Relaxed structures: Pnma TlAgTe(100) on Fd-3m C(100)

1 cell of TlAgTe(100) on 6 of C(100), with [010] along [011]; the film is strained by +3.2% and −3.6% in the plane and +0.5% along its normal. The learned potential PET-MAD placed the film on the substrate, for up to three pairs of terminations. DFT then relaxed up to 6 Å on each side of the interface, with the rest of the substrate held and the rest of the film rigid, and the same atoms of each slab alone.

The interface (12 Ag, 96 C, 12 H, 12 Te and 12 Tl atoms), relaxed in r2SCAN+rVV10:
144
Lattice="5.0329 0 0 0 7.5494 0 0 0 56" pbc="T T F"
H 2.271 1.26 7.224
H 4.787 1.26 7.224
H 2.271 3.776 7.224
H 4.787 3.776 7.224
H 2.271 6.293 7.224
H 4.787 6.293 7.224
H 1.155 1.255 7.99
H 3.671 1.255 7.99
H 1.155 3.772 7.99
H 3.671 3.772 7.99
H 1.155 6.288 7.99
H 3.671 6.288 7.99
C 0.148 1.259 8.242
C 2.665 1.259 8.242
C 0.148 3.775 8.242
C 2.665 3.775 8.242
C 0.148 6.292 8.242
C 2.665 6.292 8.242
C 2.511 0.001 9.076
C 5.028 0.001 9.076
C 2.511 2.517 9.076
C 5.028 2.517 9.076
C 2.511 5.034 9.076
C 5.028 5.034 9.076
C 1.256 0 9.976
C 3.773 0 9.976
C 1.256 2.517 9.976
C 3.773 2.517 9.976
C 1.256 5.033 9.976
C 3.773 5.033 9.976
C 1.259 1.258 10.859
C 3.775 1.258 10.859
C 1.259 3.775 10.859
C 3.775 3.775 10.859
C 1.259 6.291 10.859
C 3.775 6.291 10.859
C 0 1.258 11.747
C 2.516 1.258 11.747
C 0 3.774 11.747
C 2.516 3.774 11.747
C 0 6.291 11.747
C 2.516 6.291 11.747
C 0 0 12.633
C 2.517 0 12.633
C 0 2.517 12.633
C 2.517 2.517 12.633
C 0 5.033 12.633
C 2.517 5.033 12.633
C 1.258 0 13.522
C 3.775 0 13.522
C 1.258 2.517 13.522
C 3.775 2.517 13.522
C 1.258 5.033 13.522
C 3.775 5.033 13.522
C 1.258 1.258 14.412
C 3.775 1.258 14.412
C 1.258 3.775 14.412
C 3.775 3.775 14.412
C 1.258 6.291 14.412
C 3.775 6.291 14.412
C 0 1.258 15.302
C 2.517 1.258 15.302
C 0 3.775 15.302
C 2.517 3.775 15.302
C 0 6.291 15.302
C 2.517 6.291 15.302
C 0 0 16.191
C 2.517 0 16.191
C 0 2.517 16.191
C 2.517 2.517 16.191
C 0 5.033 16.191
C 2.517 5.033 16.191
C 1.258 0 17.081
C 3.775 0 17.081
C 1.258 2.517 17.081
C 3.775 2.517 17.081
C 1.258 5.033 17.081
C 3.775 5.033 17.081
C 1.27 1.256 17.97
C 3.762 1.257 17.97
C 1.271 3.778 17.972
C 3.763 3.779 17.972
C 1.27 6.289 17.969
C 3.763 6.289 17.969
C 5.031 1.253 18.799
C 0 3.783 18.802
C 5.032 6.285 18.798
C 2.517 1.255 18.929
C 2.517 3.777 18.932
C 2.517 6.291 18.927
C 0.003 2.522 19.622
C 0 7.528 19.64
C 0.002 5.047 19.657
C 2.518 2.516 19.867
C 2.517 5.037 19.873
C 2.515 7.546 19.866
C 1.169 2.516 20.663
C 3.867 2.515 20.665
C 1.169 5.049 20.686
C 3.865 5.046 20.692
C 1.159 7.535 20.665
C 3.869 7.534 20.674
C 0.701 1.256 21.347
C 4.344 1.255 21.342
C 0.723 3.773 21.381
C 4.323 3.768 21.376
C 0.811 6.299 21.499
C 4.233 6.294 21.5
Tl 2.485 6.47 23.143
Ag 0.04 3.479 23.54
Te 2.735 1.916 24.158
Te 0.691 5.498 25.45
Ag 3.466 7.259 25.758
Tl 0.693 1.493 26.72
Tl 3.172 3.951 27.153
Ag 0.63 5.859 28.425
Te 3.147 7.208 28.6
Te 0.63 3.434 29.794
Ag 3.147 2.085 29.966
Tl 0.63 0.164 31.247
Tl 3.151 5.083 31.529
Ag 0.632 3.168 32.814
Te 3.148 1.82 32.981
Te 0.632 5.596 34.18
Ag 3.148 6.945 34.352
Tl 0.632 1.316 35.639
Tl 3.144 3.945 35.91
Ag 0.63 5.859 37.194
Te 3.147 7.208 37.369
Te 0.63 3.434 38.563
Ag 3.147 2.085 38.735
Tl 0.63 0.164 40.016
Tl 3.151 5.083 40.298
Ag 0.632 3.168 41.583
Te 3.148 1.82 41.75
Te 0.632 5.596 42.949
Ag 3.148 6.945 43.121
Tl 0.634 1.342 44.477
Tl 3.147 3.998 44.523
Ag 0.627 5.843 46.023
Te 3.145 7.231 46.116
Ag 3.159 2.278 47.08
Te 0.64 3.469 47.499
Tl 3.157 5.326 48.734

The strained slab of Pnma TlAgTe(100) alone (12 Ag, 12 Te and 12 Tl atoms), relaxed in r2SCAN+rVV10:
36
Lattice="5.0329 0 0 0 7.5494 0 0 0 40.32" pbc="T T F"
Tl 0.493 0.031 7.214
Te 3.007 1.891 8.442
Ag 0.491 3.034 8.902
Te 0.485 5.66 9.808
Ag 3.001 7.06 9.893
Tl 0.486 1.316 11.406
Tl 3.002 3.994 11.45
Ag 0.484 5.925 12.814
Te 3.001 7.274 12.989
Te 0.484 3.5 14.182
Ag 3.001 2.151 14.355
Tl 0.484 0.23 15.636
Tl 3.005 5.149 15.918
Ag 0.486 3.235 17.203
Te 3.002 1.886 17.37
Te 0.486 5.662 18.569
Ag 3.003 7.011 18.741
Tl 0.486 1.382 20.028
Tl 2.998 4.011 20.298
Ag 0.484 5.925 21.583
Te 3.001 7.274 21.758
Te 0.484 3.5 22.951
Ag 3.001 2.151 23.124
Tl 0.484 0.23 24.405
Tl 3.005 5.149 24.687
Ag 0.486 3.235 25.972
Te 3.002 1.886 26.139
Te 0.486 5.662 27.338
Ag 3.003 7.011 27.51
Tl 0.488 1.408 28.866
Tl 3.002 4.064 28.912
Ag 0.481 5.909 30.412
Te 3 7.297 30.505
Ag 3.013 2.344 31.469
Te 0.494 3.535 31.888
Tl 3.012 5.392 33.123

The interface (12 Ag, 96 C, 12 H, 12 Te and 12 Tl atoms), relaxed in r2SCAN+rVV10:
144
Lattice="5.0329 0 0 0 7.5494 0 0 0 56" pbc="T T F"
H 2.271 1.26 7.359
H 4.787 1.26 7.359
H 2.271 3.776 7.359
H 4.787 3.776 7.359
H 2.271 6.293 7.359
H 4.787 6.293 7.359
H 1.155 1.255 8.124
H 3.671 1.255 8.124
H 1.155 3.772 8.124
H 3.671 3.772 8.124
H 1.155 6.288 8.124
H 3.671 6.288 8.124
C 0.148 1.259 8.376
C 2.665 1.259 8.376
C 0.148 3.775 8.376
C 2.665 3.775 8.376
C 0.148 6.292 8.376
C 2.665 6.292 8.376
C 2.511 0.001 9.211
C 5.028 0.001 9.211
C 2.511 2.517 9.211
C 5.028 2.517 9.211
C 2.511 5.034 9.211
C 5.028 5.034 9.211
C 1.256 0 10.11
C 3.773 0 10.11
C 1.256 2.517 10.11
C 3.773 2.517 10.11
C 1.256 5.033 10.11
C 3.773 5.033 10.11
C 1.259 1.258 10.994
C 3.775 1.258 10.994
C 1.259 3.775 10.994
C 3.775 3.775 10.994
C 1.259 6.291 10.994
C 3.775 6.291 10.994
C 0 1.258 11.882
C 2.516 1.258 11.882
C 0 3.774 11.882
C 2.516 3.774 11.882
C 0 6.291 11.882
C 2.516 6.291 11.882
C 0 0 12.767
C 2.517 0 12.767
C 0 2.517 12.767
C 2.517 2.517 12.767
C 0 5.033 12.767
C 2.517 5.033 12.767
C 1.258 0 13.657
C 3.775 0 13.657
C 1.258 2.517 13.657
C 3.775 2.517 13.657
C 1.258 5.033 13.657
C 3.775 5.033 13.657
C 1.258 1.258 14.547
C 3.775 1.258 14.547
C 1.258 3.775 14.547
C 3.775 3.775 14.547
C 1.258 6.291 14.547
C 3.775 6.291 14.547
C 0 1.258 15.437
C 2.517 1.258 15.437
C 0 3.775 15.437
C 2.517 3.775 15.437
C 0 6.291 15.437
C 2.517 6.291 15.437
C 0 0 16.326
C 2.517 0 16.326
C 0 2.517 16.326
C 2.517 2.517 16.326
C 0 5.033 16.326
C 2.517 5.033 16.326
C 1.258 0 17.216
C 3.775 0 17.216
C 1.258 2.517 17.216
C 3.775 2.517 17.216
C 1.258 5.033 17.216
C 3.775 5.033 17.216
C 1.247 1.256 18.104
C 3.788 1.256 18.104
C 1.244 3.773 18.106
C 3.786 3.773 18.105
C 1.247 6.295 18.106
C 3.785 6.295 18.107
C 2.517 1.253 18.933
C 2.515 3.771 18.934
C 2.515 6.301 18.939
C 0.001 1.257 19.062
C 5.031 3.773 19.065
C 0 6.294 19.064
C 2.518 0.014 19.794
C 2.516 2.495 19.774
C 2.513 5.04 19.758
C 0 0.002 20.009
C 5.031 2.513 19.999
C 5.029 5.034 20.003
C 1.348 0.015 20.825
C 3.686 0.017 20.827
C 1.353 2.504 20.802
C 3.678 2.503 20.802
C 1.344 5.035 20.799
C 3.681 5.031 20.801
C 1.819 3.775 21.476
C 3.208 3.77 21.478
C 1.799 6.288 21.517
C 3.232 6.289 21.516
C 1.714 1.265 21.629
C 3.315 1.266 21.631
Tl 5.031 1.492 23.268
Ag 2.518 5.997 23.686
Te 0.004 4.507 24.308
Te 2.531 0.571 25.634
Ag 0.018 2.18 25.977
Tl 2.529 4.055 26.776
Tl 0.013 6.529 27.358
Ag 2.528 0.893 28.612
Te 0.012 2.242 28.787
Te 2.528 6.017 29.981
Ag 0.012 4.668 30.153
Tl 2.528 2.747 31.434
Tl 0.015 0.117 31.716
Ag 2.53 5.752 33.001
Te 0.012 4.403 33.168
Te 2.53 0.63 34.367
Ag 0.013 1.979 34.539
Tl 2.53 3.899 35.826
Tl 0.009 6.528 36.096
Ag 2.528 0.893 37.381
Te 0.012 2.242 37.556
Te 2.528 6.017 38.75
Ag 0.012 4.668 38.922
Tl 2.528 2.747 40.203
Tl 0.015 0.117 40.485
Ag 2.53 5.752 41.77
Te 0.012 4.403 41.937
Te 2.53 0.63 43.136
Ag 0.013 1.979 43.308
Tl 2.533 3.957 44.655
Tl 0.013 6.567 44.759
Ag 2.527 0.701 46.081
Te 0.012 2.188 46.343
Ag 0.013 4.885 47.229
Te 2.531 5.986 47.698
Tl 2.535 2.673 48.619

The strained slab of Pnma TlAgTe(100) alone (12 Ag, 12 Te and 12 Tl atoms), relaxed in r2SCAN+rVV10:
36
Lattice="5.0329 0 0 0 7.5494 0 0 0 38.4" pbc="T T F"
Tl 0.013 0.306 6.641
Te 0.012 4.614 7.428
Ag 2.529 5.74 7.916
Te 2.528 0.867 8.84
Ag 0.012 2.372 9.078
Tl 2.529 4.015 10.371
Tl 0.012 6.61 10.499
Ag 2.525 1.027 11.849
Te 0.009 2.376 12.023
Te 2.525 6.152 13.217
Ag 0.009 4.802 13.39
Tl 2.525 2.882 14.671
Tl 0.013 0.251 14.953
Ag 2.527 5.886 16.237
Te 0.01 4.537 16.405
Te 2.527 0.764 17.604
Ag 0.011 2.114 17.776
Tl 2.527 4.034 19.063
Tl 0.006 6.663 19.333
Ag 2.525 1.027 20.618
Te 0.009 2.376 20.792
Te 2.525 6.152 21.986
Ag 0.009 4.802 22.159
Tl 2.525 2.882 23.44
Tl 0.013 0.251 23.722
Ag 2.527 5.886 25.006
Te 0.01 4.537 25.174
Te 2.527 0.764 26.373
Ag 0.011 2.114 26.545
Tl 2.531 4.092 27.892
Tl 0.011 6.701 27.996
Ag 2.524 0.835 29.317
Te 0.009 2.323 29.579
Ag 0.011 5.019 30.466
Te 2.529 6.12 30.934
Tl 2.533 2.807 31.855
